Relaxed surfaces of LiSr2TaN3F (Pbca)

Miller indices refer to the conventional cell with roughly a = 5.6 Å, b = 15.9 Å, c = 10.8 Å. A slab's termination, or an adsorbate's site, needn't be the most stable one. Unless it was free, the lattice is the bulk crystal's, which may come from another functional.

A (010) slab with H added as an adsorbate (8 F, 1 H, 8 Li, 24 N, 16 Sr and 8 Ta atoms, net moment 0.3 μB), relaxed in RPBE with the first 50 atoms held:
65
Lattice="5.8378 0 0 0 10.8176 0 0 0 30.8307" pbc="T T F"
Li 1.907 1.63 6.387
F 3.663 2.298 6.415
F 0.744 3.11 6.415
Li 4.826 3.779 6.387
Sr 4.805 0.3 7.417
Sr 1.887 5.108 7.417
N 1.505 0.014 7.478
N 4.424 5.395 7.478
N 1.04 7.386 8.055
N 3.959 8.84 8.055
Ta 4.933 7.083 8.306
Ta 2.014 9.143 8.306
Sr 1.702 1.318 9.687
Sr 4.621 4.091 9.687
N 4.789 1.302 10.057
N 1.87 4.107 10.057
N 4.808 6.695 10.2
N 1.889 9.531 10.2
Sr 1.603 6.846 10.688
Sr 4.522 9.38 10.688
Ta 4.907 1.689 11.958
Ta 1.988 3.72 11.958
N 1.017 1.973 12.343
N 3.936 3.436 12.343
Sr 4.686 5.956 12.804
Sr 1.767 10.27 12.804
N 4.367 0.102 12.92
N 1.448 5.307 12.92
F 3.225 8.049 12.914
F 0.306 8.178 12.914
Li 1.772 7.186 13.833
Li 4.691 9.04 13.833
Li 1.147 1.778 14.498
Li 4.066 3.631 14.498
F 5.532 2.64 15.417
F 2.613 2.769 15.417
N 4.39 5.511 15.411
N 1.471 10.715 15.411
Sr 4.071 0.547 15.527
Sr 1.152 4.862 15.527
N 1.902 7.381 15.988
N 4.821 8.845 15.988
Ta 3.85 7.098 16.373
Ta 0.931 9.128 16.373
Sr 1.316 1.438 17.642
Sr 4.235 3.971 17.642
N 3.949 1.286 18.131
N 1.03 4.122 18.131
N 3.968 6.711 18.273
N 1.049 9.515 18.273
Sr 1.257 6.77 18.726
Sr 4.227 9.342 18.78
Ta 3.807 1.741 19.979
Ta 0.898 3.716 20.011
N 1.879 1.939 20.24
N 4.754 3.459 20.227
N 1.438 5.34 20.871
Sr 3.97 5.76 20.934
Sr 1.173 10.36 20.912
N 4.355 0.048 20.992
F 5.504 7.988 21.06
F 2.606 8.217 21.1
Li 1.175 7.044 21.847
Li 4.133 8.985 21.925
H 4.336 0.336 21.993

A (010) slab with H added as an adsorbate (8 F, 1 H, 8 Li, 24 N, 16 Sr and 8 Ta atoms, net moment 1 μB), relaxed in RPBE with the first 50 atoms held:
65
Lattice="5.8378 0 0 0 10.8176 0 0 0 30.8307" pbc="T T F"
Li 1.907 1.63 6.387
F 3.663 2.298 6.415
F 0.744 3.11 6.415
Li 4.826 3.779 6.387
Sr 4.805 0.3 7.417
Sr 1.887 5.108 7.417
N 1.505 0.014 7.478
N 4.424 5.395 7.478
N 1.04 7.386 8.055
N 3.959 8.84 8.055
Ta 4.933 7.083 8.306
Ta 2.014 9.143 8.306
Sr 1.702 1.318 9.687
Sr 4.621 4.091 9.687
N 4.789 1.302 10.057
N 1.87 4.107 10.057
N 4.808 6.695 10.2
N 1.889 9.531 10.2
Sr 1.603 6.846 10.688
Sr 4.522 9.38 10.688
Ta 4.907 1.689 11.958
Ta 1.988 3.72 11.958
N 1.017 1.973 12.343
N 3.936 3.436 12.343
Sr 4.686 5.956 12.804
Sr 1.767 10.27 12.804
N 4.367 0.102 12.92
N 1.448 5.307 12.92
F 3.225 8.049 12.914
F 0.306 8.178 12.914
Li 1.772 7.186 13.833
Li 4.691 9.04 13.833
Li 1.147 1.778 14.498
Li 4.066 3.631 14.498
F 5.532 2.64 15.417
F 2.613 2.769 15.417
N 4.39 5.511 15.411
N 1.471 10.715 15.411
Sr 4.071 0.547 15.527
Sr 1.152 4.862 15.527
N 1.902 7.381 15.988
N 4.821 8.845 15.988
Ta 3.85 7.098 16.373
Ta 0.931 9.128 16.373
Sr 1.316 1.438 17.642
Sr 4.235 3.971 17.642
N 3.949 1.286 18.131
N 1.03 4.122 18.131
N 3.968 6.711 18.273
N 1.049 9.515 18.273
Sr 1.202 6.816 18.77
Sr 4.233 9.372 18.752
Ta 3.831 1.674 20.032
Ta 0.902 3.697 20.026
N 1.879 1.93 20.247
N 4.791 3.443 20.265
F 5.545 8.083 20.591
N 4.352 0.021 20.906
N 1.417 5.337 20.895
Sr 1.124 10.347 20.866
Sr 3.989 5.804 21.059
F 2.46 8.254 21.502
Li 4.218 8.884 21.92
Li 0.911 7.053 21.952
H 5.038 7.233 22.915

A (010) slab (8 F, 8 Li, 24 N, 16 Sr and 8 Ta atoms), relaxed in RPBE with the first 50 atoms held:
64
Lattice="5.8378 0 0 0 10.8176 0 0 0 30.8307" pbc="T T F"
Li 1.907 1.63 6.387
F 3.663 2.298 6.415
F 0.744 3.11 6.415
Li 4.826 3.779 6.387
Sr 4.805 0.3 7.417
Sr 1.887 5.108 7.417
N 1.505 0.014 7.478
N 4.424 5.395 7.478
N 1.04 7.386 8.055
N 3.959 8.84 8.055
Ta 4.933 7.083 8.306
Ta 2.014 9.143 8.306
Sr 1.702 1.318 9.687
Sr 4.621 4.091 9.687
N 4.789 1.302 10.057
N 1.87 4.107 10.057
N 4.808 6.695 10.2
N 1.889 9.531 10.2
Sr 1.603 6.846 10.688
Sr 4.522 9.38 10.688
Ta 4.907 1.689 11.958
Ta 1.988 3.72 11.958
N 1.017 1.973 12.343
N 3.936 3.436 12.343
Sr 4.686 5.956 12.804
Sr 1.767 10.27 12.804
N 4.367 0.102 12.92
N 1.448 5.307 12.92
F 3.225 8.049 12.914
F 0.306 8.178 12.914
Li 1.772 7.186 13.833
Li 4.691 9.04 13.833
Li 1.147 1.778 14.498
Li 4.066 3.631 14.498
F 5.532 2.64 15.417
F 2.613 2.769 15.417
N 4.39 5.511 15.411
N 1.471 10.715 15.411
Sr 4.071 0.547 15.527
Sr 1.152 4.862 15.527
N 1.902 7.381 15.988
N 4.821 8.845 15.988
Ta 3.85 7.098 16.373
Ta 0.931 9.128 16.373
Sr 1.316 1.438 17.642
Sr 4.235 3.971 17.642
N 3.949 1.286 18.131
N 1.03 4.122 18.131
N 3.968 6.711 18.273
N 1.049 9.515 18.273
Sr 1.21 6.728 18.643
Sr 4.131 9.499 18.645
Ta 3.823 1.674 20.025
Ta 0.904 3.737 20.025
N 1.88 1.982 20.274
N 4.799 3.429 20.275
N 1.409 5.426 20.853
Sr 3.947 5.705 20.913
Sr 1.028 10.524 20.917
N 4.327 10.804 20.855
Li 1.003 7.044 21.93
F 5.091 7.713 21.887
F 2.17 8.519 21.901
Li 3.92 9.187 21.931

A (010) slab with CO added as an adsorbate (1 C, 16 F, 16 Li, 48 N, 1 O, 32 Sr and 16 Ta atoms), relaxed in r2SCAN with the first 64 atoms held:
130
Lattice="-11.2542 0 0 -5.6271 -10.7452 0 0 0 30.5709" pbc="T T F"
Li -15.161 -9.134 6.443
Li -9.534 -9.134 6.443
Li -12.348 -6.984 6.443
Li -6.721 -6.984 6.443
F -13.593 -8.277 6.663
F -7.966 -8.277 6.663
F -10.779 -7.841 6.663
F -5.152 -7.841 6.663
N -15.43 -10.744 7.438
N -9.803 -10.744 7.438
Sr -12.314 -10.341 7.429
Sr -6.687 -10.341 7.429
Sr -9.501 -5.777 7.429
Sr -3.874 -5.777 7.429
N -12.616 -5.374 7.438
N -6.989 -5.374 7.438
N -10.214 -3.46 8.059
N -4.587 -3.46 8.059
N -7.401 -1.912 8.059
N -1.774 -1.912 8.059
Ta -12.145 -3.703 8.276
Ta -6.518 -3.703 8.276
Ta -9.331 -1.669 8.276
Ta -3.704 -1.669 8.276
Sr -15.197 -9.426 9.613
Sr -9.57 -9.426 9.613
Sr -12.383 -6.692 9.613
Sr -6.756 -6.692 9.613
N -12.309 -9.446 9.985
N -6.682 -9.446 9.985
N -9.496 -6.672 9.985
N -3.869 -6.672 9.985
N -12.311 -4.098 10.146
N -6.684 -4.098 10.146
N -9.497 -1.275 10.146
N -3.87 -1.275 10.146
Sr -9.652 -3.931 10.637
Sr -4.025 -3.931 10.637
Sr -6.838 -1.441 10.637
Sr -1.211 -1.441 10.637
Ta -12.165 -9.075 11.868
Ta -6.538 -9.075 11.868
Ta -9.351 -7.043 11.868
Ta -3.724 -7.043 11.868
N -10.245 -8.802 12.248
N -4.618 -8.802 12.248
N -13.059 -7.316 12.248
N -7.432 -7.316 12.248
Sr -12.401 -4.81 12.699
Sr -6.774 -4.81 12.699
Sr -9.587 -0.563 12.699
Sr -3.96 -0.563 12.699
N -12.659 -10.662 12.817
N -7.032 -10.662 12.817
N -9.845 -5.456 12.817
N -4.218 -5.456 12.817
F -8.189 -2.735 12.789
F -2.562 -2.735 12.789
F -11.002 -2.638 12.789
F -5.375 -2.638 12.789
Li -9.594 -3.597 13.71
Li -3.966 -3.597 13.71
Li -6.78 -1.775 13.71
Li -1.153 -1.775 13.71
Li -15.734 -8.961 14.371
Li -10.104 -8.977 14.358
Li -12.922 -7.147 14.363
Li -7.278 -7.149 14.366
N -12.667 -5.296 15.241
N -4.223 -0.087 15.246
F -11.51 -8.115 15.278
F -5.865 -8.093 15.349
F -14.334 -7.992 15.295
F -8.686 -8.017 15.273
N -7.028 -5.302 15.257
N -9.858 -0.079 15.258
Sr -12.937 -10.178 15.37
Sr -7.295 -10.192 15.374
Sr -10.112 -5.95 15.359
Sr -4.473 -5.909 15.397
N -9.451 -3.435 15.81
N -12.262 -1.945 15.81
N -6.649 -1.948 15.801
N -3.821 -3.434 15.851
Ta -13.144 -3.706 16.194
Ta -7.531 -3.709 16.195
Ta -10.346 -1.674 16.198
Ta -4.732 -1.673 16.19
Sr -15.706 -9.313 17.442
Sr -10.035 -9.324 17.427
Sr -12.865 -6.806 17.449
Sr -7.235 -6.812 17.439
N -13.066 -9.473 17.909
N -7.378 -9.493 17.909
N -10.156 -6.664 17.911
N -4.449 -6.565 18.069
N -12.962 -4.085 18.065
N -7.41 -4.079 18.076
N -10.198 -1.322 18.084
N -4.613 -1.285 18.062
Sr -10.132 -4.067 18.413
Sr -7.345 -1.32 18.439
Sr -1.708 -1.359 18.484
Sr -4.402 -3.944 18.55
Ta -13.234 -9.086 19.773
Ta -7.531 -9.11 19.783
Ta -10.359 -7.076 19.774
Ta -4.745 -7.063 19.874
N -15.188 -8.872 19.982
N -9.454 -8.844 20.017
N -12.275 -7.328 19.974
N -6.664 -7.323 19.997
N -10.016 -5.372 20.635
Sr -7.48 -5.006 20.602
N -7.146 -0.012 20.589
N -1.415 -0.016 20.629
Sr -12.675 -4.936 20.74
F -3.068 -2.609 20.724
Sr -10.161 -0.47 20.659
Sr -4.582 -0.386 20.668
N -5.01 -5.02 20.784
C -3.999 -5.624 21.366
F -11.477 -2.753 21.433
F -8.537 -2.689 21.422
Li -1.68 -1.665 21.518
Li -9.991 -3.745 21.68
Li -7.154 -1.503 21.825
Li -4.34 -3.455 21.943
F -5.481 -2.078 22.203
O -3.295 -5.091 22.325

A (010) slab with CO added as an adsorbate (1 C, 16 F, 16 Li, 48 N, 1 O, 32 Sr and 16 Ta atoms), relaxed in r2SCAN with the first 64 atoms held:
130
Lattice="-11.2542 0 0 -5.6271 -10.7452 0 0 0 30.5709" pbc="T T F"
Li -15.161 -9.134 6.443
Li -9.534 -9.134 6.443
Li -12.348 -6.984 6.443
Li -6.721 -6.984 6.443
F -13.593 -8.277 6.663
F -7.966 -8.277 6.663
F -10.779 -7.841 6.663
F -5.152 -7.841 6.663
N -15.43 -10.744 7.438
N -9.803 -10.744 7.438
Sr -12.314 -10.341 7.429
Sr -6.687 -10.341 7.429
Sr -9.501 -5.777 7.429
Sr -3.874 -5.777 7.429
N -12.616 -5.374 7.438
N -6.989 -5.374 7.438
N -10.214 -3.46 8.059
N -4.587 -3.46 8.059
N -7.401 -1.912 8.059
N -1.774 -1.912 8.059
Ta -12.145 -3.703 8.276
Ta -6.518 -3.703 8.276
Ta -9.331 -1.669 8.276
Ta -3.704 -1.669 8.276
Sr -15.197 -9.426 9.613
Sr -9.57 -9.426 9.613
Sr -12.383 -6.692 9.613
Sr -6.756 -6.692 9.613
N -12.309 -9.446 9.985
N -6.682 -9.446 9.985
N -9.496 -6.672 9.985
N -3.869 -6.672 9.985
N -12.311 -4.098 10.146
N -6.684 -4.098 10.146
N -9.497 -1.275 10.146
N -3.87 -1.275 10.146
Sr -9.652 -3.931 10.637
Sr -4.025 -3.931 10.637
Sr -6.838 -1.441 10.637
Sr -1.211 -1.441 10.637
Ta -12.165 -9.075 11.868
Ta -6.538 -9.075 11.868
Ta -9.351 -7.043 11.868
Ta -3.724 -7.043 11.868
N -10.245 -8.802 12.248
N -4.618 -8.802 12.248
N -13.059 -7.316 12.248
N -7.432 -7.316 12.248
Sr -12.401 -4.81 12.699
Sr -6.774 -4.81 12.699
Sr -9.587 -0.563 12.699
Sr -3.96 -0.563 12.699
N -12.659 -10.662 12.817
N -7.032 -10.662 12.817
N -9.845 -5.456 12.817
N -4.218 -5.456 12.817
F -8.189 -2.735 12.789
F -2.562 -2.735 12.789
F -11.002 -2.638 12.789
F -5.375 -2.638 12.789
Li -9.594 -3.597 13.71
Li -3.966 -3.597 13.71
Li -6.78 -1.775 13.71
Li -1.153 -1.775 13.71
Li -15.731 -8.973 14.345
Li -10.095 -8.958 14.355
Li -12.919 -7.143 14.374
Li -7.285 -7.147 14.368
N -9.841 -0.105 15.246
N -4.228 -0.074 15.247
F -11.497 -8.095 15.28
F -5.874 -8.118 15.283
F -14.33 -8.018 15.274
F -8.695 -7.997 15.296
N -12.674 -5.287 15.265
N -7.03 -5.291 15.258
Sr -12.906 -10.175 15.357
Sr -7.304 -10.187 15.375
Sr -10.116 -5.919 15.381
Sr -4.484 -5.927 15.371
N -9.438 -3.441 15.842
N -3.839 -3.427 15.836
N -12.265 -1.945 15.827
N -6.641 -1.932 15.811
Ta -13.17 -3.697 16.212
Ta -7.51 -3.699 16.211
Ta -10.342 -1.688 16.204
Ta -4.725 -1.662 16.196
Sr -15.656 -9.337 17.364
Sr -10.058 -9.282 17.421
Sr -7.283 -6.782 17.447
Sr -12.837 -6.76 17.47
N -12.978 -9.45 17.903
N -7.397 -9.482 17.908
N -4.569 -6.652 17.907
N -10.187 -6.617 17.954
N -13.046 -4.062 18.091
N -7.335 -4.054 18.093
N -10.186 -1.302 18.081
N -4.589 -1.291 18.076
Sr -10.054 -4.044 18.528
Sr -4.452 -3.977 18.542
Sr -7.311 -1.32 18.458
Sr -1.682 -1.34 18.475
Ta -4.767 -7.144 19.705
Ta -13.193 -9.055 19.763
Ta -7.555 -9.09 19.774
Ta -10.362 -7.035 19.825
N -15.149 -8.892 19.926
N -9.482 -8.829 20.005
N -12.304 -7.269 20.043
N -6.664 -7.301 19.977
N -12.745 -10.7 20.616
N -7.042 -10.73 20.619
Sr -10.176 -0.442 20.622
Sr -4.604 -0.386 20.584
N -4.32 -5.476 20.67
N -9.846 -5.399 20.696
Sr -7.245 -4.984 20.838
Sr -12.974 -4.965 20.884
F -3.192 -2.426 21.129
F -8.793 -2.525 21.332
F -11.611 -2.838 21.376
F -5.906 -2.577 21.375
Li -1.663 -1.591 21.585
Li -7.324 -1.529 21.636
Li -10.077 -3.765 21.654
C -4.585 -5.197 21.973
Li -4.434 -3.175 22.24
O -3.558 -4.841 22.696

A (010) slab (16 F, 16 Li, 48 N, 32 Sr and 16 Ta atoms), relaxed in r2SCAN with the first 64 atoms held:
128
Lattice="-11.2542 0 0 -5.6271 -10.7452 0 0 0 30.5709" pbc="T T F"
Li -15.161 -9.134 6.443
Li -9.534 -9.134 6.443
Li -12.348 -6.984 6.443
Li -6.721 -6.984 6.443
F -13.593 -8.277 6.663
F -7.966 -8.277 6.663
F -10.779 -7.841 6.663
F -5.152 -7.841 6.663
N -15.43 -10.744 7.438
N -9.803 -10.744 7.438
Sr -12.314 -10.341 7.429
Sr -6.687 -10.341 7.429
Sr -9.501 -5.777 7.429
Sr -3.874 -5.777 7.429
N -12.616 -5.374 7.438
N -6.989 -5.374 7.438
N -10.214 -3.46 8.059
N -4.587 -3.46 8.059
N -7.401 -1.912 8.059
N -1.774 -1.912 8.059
Ta -12.145 -3.703 8.276
Ta -6.518 -3.703 8.276
Ta -9.331 -1.669 8.276
Ta -3.704 -1.669 8.276
Sr -15.197 -9.426 9.613
Sr -9.57 -9.426 9.613
Sr -12.383 -6.692 9.613
Sr -6.756 -6.692 9.613
N -12.309 -9.446 9.985
N -6.682 -9.446 9.985
N -9.496 -6.672 9.985
N -3.869 -6.672 9.985
N -12.311 -4.098 10.146
N -6.684 -4.098 10.146
N -9.497 -1.275 10.146
N -3.87 -1.275 10.146
Sr -9.652 -3.931 10.637
Sr -4.025 -3.931 10.637
Sr -6.838 -1.441 10.637
Sr -1.211 -1.441 10.637
Ta -12.165 -9.075 11.868
Ta -6.538 -9.075 11.868
Ta -9.351 -7.043 11.868
Ta -3.724 -7.043 11.868
N -10.245 -8.802 12.248
N -4.618 -8.802 12.248
N -13.059 -7.316 12.248
N -7.432 -7.316 12.248
Sr -12.401 -4.81 12.699
Sr -6.774 -4.81 12.699
Sr -9.587 -0.563 12.699
Sr -3.96 -0.563 12.699
N -12.659 -10.662 12.817
N -7.032 -10.662 12.817
N -9.845 -5.456 12.817
N -4.218 -5.456 12.817
F -8.189 -2.735 12.789
F -2.562 -2.735 12.789
F -11.002 -2.638 12.789
F -5.375 -2.638 12.789
Li -9.594 -3.597 13.71
Li -3.966 -3.597 13.71
Li -6.78 -1.775 13.71
Li -1.153 -1.775 13.71
Li -15.725 -8.969 14.36
Li -10.098 -8.969 14.361
Li -12.911 -7.146 14.361
Li -7.284 -7.147 14.361
F -11.502 -8.106 15.282
F -5.876 -8.106 15.281
F -14.316 -8.009 15.282
F -8.689 -8.009 15.282
N -12.659 -5.288 15.254
N -7.033 -5.289 15.255
N -9.847 -0.081 15.255
N -4.219 -0.081 15.255
Sr -12.918 -10.181 15.371
Sr -7.29 -10.181 15.372
Sr -10.104 -5.934 15.373
Sr -4.477 -5.934 15.373
N -9.446 -3.428 15.824
N -3.819 -3.428 15.823
N -12.26 -1.941 15.823
N -6.633 -1.941 15.822
Ta -13.153 -3.701 16.203
Ta -7.526 -3.701 16.203
Ta -10.34 -1.668 16.203
Ta -4.713 -1.668 16.203
Sr -15.666 -9.302 17.434
Sr -10.039 -9.303 17.434
Sr -12.851 -6.812 17.434
Sr -7.226 -6.811 17.435
N -13.005 -9.468 17.925
N -7.378 -9.469 17.925
N -10.192 -6.645 17.925
N -4.565 -6.646 17.925
N -13.008 -4.071 18.085
N -7.381 -4.07 18.086
N -10.196 -1.298 18.085
N -4.567 -1.298 18.085
Sr -4.493 -4.05 18.458
Sr -10.119 -4.05 18.46
Sr -7.308 -1.318 18.457
Sr -1.681 -1.319 18.458
Ta -13.172 -9.074 19.795
Ta -7.545 -9.074 19.795
Ta -10.358 -7.041 19.795
Ta -4.731 -7.041 19.795
N -15.103 -8.832 20.013
N -9.476 -8.833 20.013
N -12.289 -7.283 20.013
N -6.662 -7.282 20.013
N -7.071 -10.743 20.633
N -9.884 -5.373 20.634
N -4.258 -5.371 20.633
Sr -13.002 -4.965 20.639
Sr -7.373 -4.964 20.643
Sr -10.188 -0.405 20.638
Sr -4.56 -0.404 20.64
N -7.07 0 20.632
F -11.716 -2.9 21.404
F -6.092 -2.906 21.422
F -8.902 -2.474 21.39
F -3.276 -2.471 21.397
Li -10.151 -3.762 21.627
Li -4.523 -3.763 21.631
Li -7.337 -1.61 21.627
Li -1.711 -1.608 21.626

A (010) slab (16 F, 16 Li, 48 N, 32 Sr and 16 Ta atoms), relaxed in HSE06+D4 with the first 64 atoms held:
128
Lattice="-11.2542 0 0 -5.6271 -10.7452 0 0 0 30.5709" pbc="T T F"
Li -15.161 -9.134 6.443
Li -9.534 -9.134 6.443
Li -12.348 -6.984 6.443
Li -6.721 -6.984 6.443
F -13.593 -8.277 6.663
F -7.966 -8.277 6.663
F -10.779 -7.841 6.663
F -5.152 -7.841 6.663
N -15.43 -10.744 7.438
N -9.803 -10.744 7.438
Sr -12.314 -10.341 7.429
Sr -6.687 -10.341 7.429
Sr -9.501 -5.777 7.429
Sr -3.874 -5.777 7.429
N -12.616 -5.374 7.438
N -6.989 -5.374 7.438
N -10.214 -3.46 8.059
N -4.587 -3.46 8.059
N -7.401 -1.912 8.059
N -1.774 -1.912 8.059
Ta -12.145 -3.703 8.276
Ta -6.518 -3.703 8.276
Ta -9.331 -1.669 8.276
Ta -3.704 -1.669 8.276
Sr -15.197 -9.426 9.613
Sr -9.57 -9.426 9.613
Sr -12.383 -6.692 9.613
Sr -6.756 -6.692 9.613
N -12.309 -9.446 9.985
N -6.682 -9.446 9.985
N -9.496 -6.672 9.985
N -3.869 -6.672 9.985
N -12.311 -4.098 10.146
N -6.684 -4.098 10.146
N -9.497 -1.275 10.146
N -3.87 -1.275 10.146
Sr -9.652 -3.931 10.637
Sr -4.025 -3.931 10.637
Sr -6.838 -1.441 10.637
Sr -1.211 -1.441 10.637
Ta -12.165 -9.075 11.868
Ta -6.538 -9.075 11.868
Ta -9.351 -7.043 11.868
Ta -3.724 -7.043 11.868
N -10.245 -8.802 12.248
N -4.618 -8.802 12.248
N -13.059 -7.316 12.248
N -7.432 -7.316 12.248
Sr -12.401 -4.81 12.699
Sr -6.774 -4.81 12.699
Sr -9.587 -0.563 12.699
Sr -3.96 -0.563 12.699
N -12.659 -10.662 12.817
N -7.032 -10.662 12.817
N -9.845 -5.456 12.817
N -4.218 -5.456 12.817
F -8.189 -2.735 12.789
F -2.562 -2.735 12.789
F -11.002 -2.638 12.789
F -5.375 -2.638 12.789
Li -9.594 -3.597 13.71
Li -3.966 -3.597 13.71
Li -6.78 -1.775 13.71
Li -1.153 -1.775 13.71
Li -15.731 -8.98 14.339
Li -10.104 -8.98 14.339
Li -12.918 -7.138 14.339
Li -7.291 -7.138 14.339
F -11.512 -8.111 15.239
F -5.885 -8.111 15.239
F -14.325 -8.007 15.239
F -8.698 -8.007 15.239
N -12.66 -5.285 15.231
N -7.033 -5.285 15.231
N -9.847 -0.088 15.231
N -4.22 -0.088 15.231
Sr -12.927 -10.185 15.344
Sr -7.3 -10.185 15.344
Sr -10.114 -5.933 15.344
Sr -4.487 -5.933 15.344
N -9.449 -3.427 15.801
N -3.822 -3.427 15.801
N -12.263 -1.946 15.801
N -6.636 -1.946 15.801
Ta -13.158 -3.704 16.173
Ta -7.531 -3.704 16.173
Ta -10.345 -1.669 16.173
Ta -4.718 -1.669 16.173
Sr -15.665 -9.305 17.385
Sr -10.038 -9.305 17.385
Sr -12.852 -6.813 17.385
Sr -7.225 -6.813 17.385
N -13.017 -9.469 17.868
N -7.39 -9.469 17.868
N -10.203 -6.649 17.868
N -4.576 -6.649 17.868
N -13.017 -4.073 18.045
N -7.39 -4.073 18.045
N -10.203 -1.3 18.045
N -4.576 -1.3 18.045
Sr -10.125 -4.062 18.398
Sr -4.498 -4.062 18.398
Sr -7.311 -1.31 18.398
Sr -1.684 -1.31 18.398
Ta -13.18 -9.076 19.73
Ta -7.553 -9.076 19.73
Ta -10.366 -7.041 19.73
Ta -4.739 -7.041 19.73
N -15.107 -8.827 19.944
N -9.48 -8.827 19.944
N -12.294 -7.29 19.944
N -6.667 -7.29 19.944
N -12.706 -10.741 20.56
N -7.079 -10.741 20.56
N -9.892 -5.376 20.56
N -4.265 -5.376 20.56
Sr -13.016 -4.983 20.56
Sr -7.389 -4.983 20.56
Sr -10.202 -0.39 20.56
Sr -4.575 -0.39 20.56
F -11.754 -2.924 21.357
F -6.126 -2.924 21.357
F -8.94 -2.449 21.357
F -3.313 -2.449 21.357
Li -10.171 -3.761 21.547
Li -4.544 -3.761 21.547
Li -7.358 -1.611 21.547
Li -1.731 -1.611 21.547

A (010) slab with CO added as an adsorbate (1 C, 16 F, 16 Li, 48 N, 1 O, 32 Sr and 16 Ta atoms), relaxed in HSE06+D4 with the first 64 atoms held:
130
Lattice="-11.2542 0 0 -5.6271 -10.7452 0 0 0 30.5709" pbc="T T F"
Li -15.161 -9.134 6.443
Li -9.534 -9.134 6.443
Li -12.348 -6.984 6.443
Li -6.721 -6.984 6.443
F -13.593 -8.277 6.663
F -7.966 -8.277 6.663
F -10.779 -7.841 6.663
F -5.152 -7.841 6.663
N -15.43 -10.744 7.438
N -9.803 -10.744 7.438
Sr -12.314 -10.341 7.429
Sr -6.687 -10.341 7.429
Sr -9.501 -5.777 7.429
Sr -3.874 -5.777 7.429
N -12.616 -5.374 7.438
N -6.989 -5.374 7.438
N -10.214 -3.46 8.059
N -4.587 -3.46 8.059
N -7.401 -1.912 8.059
N -1.774 -1.912 8.059
Ta -12.145 -3.703 8.276
Ta -6.518 -3.703 8.276
Ta -9.331 -1.669 8.276
Ta -3.704 -1.669 8.276
Sr -15.197 -9.426 9.613
Sr -9.57 -9.426 9.613
Sr -12.383 -6.692 9.613
Sr -6.756 -6.692 9.613
N -12.309 -9.446 9.985
N -6.682 -9.446 9.985
N -9.496 -6.672 9.985
N -3.869 -6.672 9.985
N -12.311 -4.098 10.146
N -6.684 -4.098 10.146
N -9.497 -1.275 10.146
N -3.87 -1.275 10.146
Sr -9.652 -3.931 10.637
Sr -4.025 -3.931 10.637
Sr -6.838 -1.441 10.637
Sr -1.211 -1.441 10.637
Ta -12.165 -9.075 11.868
Ta -6.538 -9.075 11.868
Ta -9.351 -7.043 11.868
Ta -3.724 -7.043 11.868
N -10.245 -8.802 12.248
N -4.618 -8.802 12.248
N -13.059 -7.316 12.248
N -7.432 -7.316 12.248
Sr -12.401 -4.81 12.699
Sr -6.774 -4.81 12.699
Sr -9.587 -0.563 12.699
Sr -3.96 -0.563 12.699
N -12.659 -10.662 12.817
N -7.032 -10.662 12.817
N -9.845 -5.456 12.817
N -4.218 -5.456 12.817
F -8.189 -2.735 12.789
F -2.562 -2.735 12.789
F -11.002 -2.638 12.789
F -5.375 -2.638 12.789
Li -9.594 -3.597 13.71
Li -3.966 -3.597 13.71
Li -6.78 -1.775 13.71
Li -1.153 -1.775 13.71
Li -15.735 -8.966 14.346
Li -10.106 -8.982 14.333
Li -12.925 -7.142 14.339
Li -7.28 -7.144 14.34
F -11.514 -8.118 15.231
F -14.339 -7.989 15.246
F -8.69 -8.014 15.224
N -12.663 -5.291 15.216
N -7.025 -5.297 15.231
N -9.853 -0.084 15.232
N -4.221 -0.092 15.22
Sr -12.94 -10.179 15.34
Sr -7.301 -10.194 15.343
F -5.868 -8.097 15.303
Sr -10.118 -5.949 15.328
Sr -4.477 -5.907 15.367
N -9.45 -3.432 15.781
N -3.818 -3.431 15.823
N -6.647 -1.952 15.774
N -12.259 -1.948 15.782
Ta -13.143 -3.707 16.163
Ta -7.532 -3.71 16.162
Ta -10.345 -1.674 16.166
Ta -4.734 -1.673 16.156
Sr -15.699 -9.316 17.39
Sr -10.032 -9.329 17.377
Sr -12.864 -6.801 17.401
Sr -7.238 -6.813 17.384
N -13.072 -9.471 17.85
N -7.387 -9.493 17.847
N -10.158 -6.667 17.851
N -4.45 -6.561 18.004
N -12.962 -4.083 18.023
N -7.416 -4.078 18.032
N -10.199 -1.324 18.041
N -4.619 -1.289 18.019
Sr -10.128 -4.076 18.351
Sr -7.342 -1.312 18.381
Sr -1.705 -1.35 18.419
Sr -4.397 -3.951 18.486
Ta -13.234 -9.084 19.705
Ta -7.534 -9.111 19.712
Ta -10.358 -7.079 19.705
Ta -4.751 -7.063 19.797
N -15.184 -8.866 19.91
N -9.455 -8.844 19.944
N -12.271 -7.33 19.902
N -6.667 -7.327 19.915
Sr -7.481 -5.02 20.521
N -7.144 -0.004 20.515
N -1.409 -0.01 20.549
N -10.01 -5.38 20.56
Sr -10.172 -0.449 20.578
Sr -4.593 -0.379 20.59
N -5.014 -5.04 20.7
Sr -12.665 -4.949 20.671
F -3.072 -2.593 20.67
C -4.002 -5.63 21.28
F -8.53 -2.695 21.347
F -11.479 -2.76 21.374
Li -1.674 -1.662 21.428
Li -9.985 -3.742 21.584
Li -7.159 -1.51 21.727
Li -4.342 -3.46 21.853
F -5.497 -2.095 22.101
O -3.298 -5.094 22.225
